Relaxed surfaces of HfSnSe (P4/nmm)

Miller indices refer to the conventional cell with roughly a = 3.9 Å, c = 8.1 Å. A slab's termination, or an adsorbate's site, needn't be the most stable one. Unless it was free, the lattice is the bulk crystal's, which may come from another functional.

A (100) slab (8 Hf, 8 Se and 8 Sn atoms), relaxed in r2SCAN:
24
Lattice="3.9571 0 0 0 8.3103 0 0 0 28.8497" pbc="T T F"
Sn 2.968 7.704 6.981
Se 0.989 3.093 7.649
Hf 0.989 5.642 8.182
Sn 0.989 0.048 9.123
Hf 2.968 2.34 9.475
Se 2.968 5.052 9.876
Sn 2.968 8.284 11.324
Se 0.989 3.12 11.571
Hf 0.989 5.965 11.599
Sn 0.989 0.023 13.385
Hf 2.968 2.306 13.438
Se 2.968 5.132 13.504
Se 0.989 3.178 15.346
Hf 0.989 6.004 15.412
Sn 2.968 8.288 15.465
Hf 2.968 2.345 17.251
Se 2.968 5.191 17.279
Sn 0.989 0.026 17.526
Se 0.989 3.258 18.974
Hf 0.989 5.97 19.375
Sn 2.968 8.263 19.727
Hf 2.968 2.668 20.668
Se 2.968 5.217 21.201
Sn 0.989 0.606 21.869

A (100) slab (16 Hf, 16 Se and 16 Sn atoms), relaxed in r2SCAN with the first 18 atoms held:
48
Lattice="3.9571 0 0 0 16.6206 0 0 0 30.8283" pbc="T T F"
Sn 0.989 0 13.436
Hf 2.968 2.32 13.436
Se 2.968 5.135 13.436
Sn 0.989 8.31 13.436
Hf 2.968 10.63 13.436
Se 2.968 13.445 13.436
Sn 2.968 0 15.414
Se 0.989 3.175 15.414
Hf 0.989 5.99 15.414
Sn 2.968 8.31 15.414
Se 0.989 11.486 15.414
Hf 0.989 14.301 15.414
Sn 0.989 0 17.393
Hf 2.968 2.32 17.393
Se 2.968 5.135 17.393
Sn 0.989 8.31 17.393
Hf 2.968 10.63 17.393
Se 2.968 13.445 17.393
Sn 2.968 16.083 6.93
Se 0.989 11.508 7.75
Hf 0.989 14.095 8.216
Sn 0.989 0.401 8.977
Sn 0.989 8.308 9.076
Se 2.968 5.106 9.615
Hf 2.968 10.77 9.612
Se 2.968 13.509 9.889
Hf 2.968 2.532 9.994
Sn 2.968 8.299 11.229
Sn 2.968 16.594 11.318
Hf 0.989 5.959 11.432
Se 0.989 11.482 11.584
Hf 0.989 14.308 11.628
Se 0.989 3.178 11.697
Se 0.989 11.488 19.131
Se 0.989 3.171 19.245
Hf 0.989 5.998 19.201
Hf 0.989 14.269 19.396
Sn 2.968 8.283 19.51
Sn 2.968 16.61 19.599
Hf 2.968 10.842 20.834
Se 2.968 5.199 20.94
Hf 2.968 2.459 21.217
Se 2.968 13.416 21.213
Sn 0.989 16.618 21.752
Sn 0.989 8.711 21.852
Hf 0.989 5.785 22.612
Se 0.989 3.198 23.078
Sn 2.968 7.773 23.898

A (201) slab (12 Hf, 12 Se and 12 Sn atoms), relaxed in r2SCAN:
36
Lattice="3.9571 0 0 0 17.0851 0 0 0 26.5484" pbc="T T F"
Sn 2.968 0.01 7.232
Se 2.968 11.465 8.378
Se 0.989 4.508 8.693
Hf 0.989 1.885 8.78
Sn 2.968 8.008 8.751
Sn 0.989 16.083 9.209
Hf 2.968 13.832 9.491
Hf 0.989 10.259 9.977
Se 2.968 2.184 10.519
Hf 2.968 5.014 10.591
Sn 0.989 7.403 10.803
Se 0.989 12.825 11.01
Sn 2.968 15.919 11.545
Se 2.968 10.507 12.045
Hf 0.989 1.027 12.128
Se 0.989 3.853 12.457
Sn 2.968 6.958 12.945
Hf 2.968 13.23 13.017
Hf 0.989 9.19 13.531
Sn 0.989 15.462 13.604
Se 2.968 1.482 14.091
Hf 2.968 4.307 14.42
Se 0.989 11.913 14.504
Sn 0.989 6.501 15.003
Se 2.968 9.595 15.539
Sn 2.968 15.017 15.746
Hf 0.989 0.321 15.957
Se 0.989 3.151 16.029
Hf 2.968 12.161 16.571
Hf 0.989 8.588 17.057
Sn 2.968 6.337 17.34
Hf 2.968 3.45 17.768
Sn 0.989 14.412 17.797
Se 2.968 0.827 17.855
Se 0.989 10.955 18.17
Sn 0.989 5.325 19.317

A (101) slab (8 Hf, 8 Se and 8 Sn atoms), relaxed in r2SCAN:
24
Lattice="3.9571 0 0 0 9.2043 0 0 0 28.3469" pbc="T T F"
Sn 2.968 7.052 7.376
Se 2.968 1.338 7.718
Hf 0.989 9.032 9.042
Hf 2.968 3.651 9.067
Sn 0.989 6.006 9.233
Se 0.989 2.311 10.377
Se 2.968 8.966 11.116
Sn 2.968 5.413 11.384
Hf 2.968 2.368 12.382
Hf 0.989 7.447 12.442
Sn 0.989 4.526 13.229
Se 0.989 0.779 13.74
Se 2.968 7.422 14.607
Sn 2.968 3.675 15.118
Hf 2.968 0.755 15.905
Hf 0.989 5.833 15.965
Sn 0.989 2.788 16.963
Se 0.989 8.439 17.231
Se 2.968 5.891 17.97
Sn 2.968 2.195 19.114
Hf 0.989 4.55 19.28
Hf 2.968 8.374 19.305
Se 0.989 6.863 20.629
Sn 0.989 1.15 20.971

A (111) slab (10 Hf, 10 Se and 10 Sn atoms), relaxed in r2SCAN:
30
Lattice="5.5961 0 0 2.7981 8.7687 0 0 0 26.7784" pbc="T T F"
Sn 4.2 7.742 7.749
Sn 6.992 7.742 7.749
Se 2.798 2.401 7.874
Hf 5.596 1.592 8.115
Se 5.596 4.29 8.511
Hf 2.798 5.022 8.886
Hf 2.798 0.825 10.202
Sn 4.201 6.983 10.616
Sn 6.991 6.983 10.616
Se 5.596 1.572 10.665
Se 2.798 3.48 11.148
Hf 5.596 4.299 11.318
Hf 2.798 8.707 12.83
Se 2.798 0.764 13.067
Sn 4.2 6.09 13.389
Sn 6.992 6.09 13.389
Se 5.596 2.648 13.711
Hf 2.798 3.474 13.948
Hf 5.596 7.881 15.46
Se 2.798 8.7 15.63
Se 2.798 1.839 16.113
Sn 4.201 5.197 16.162
Sn 6.991 5.197 16.162
Hf 5.596 2.586 16.576
Hf 2.798 7.158 17.893
Se 5.596 7.89 18.267
Hf 2.798 1.82 18.663
Se 5.596 1.01 18.905
Sn 4.2 4.438 19.03
Sn 6.992 4.438 19.03
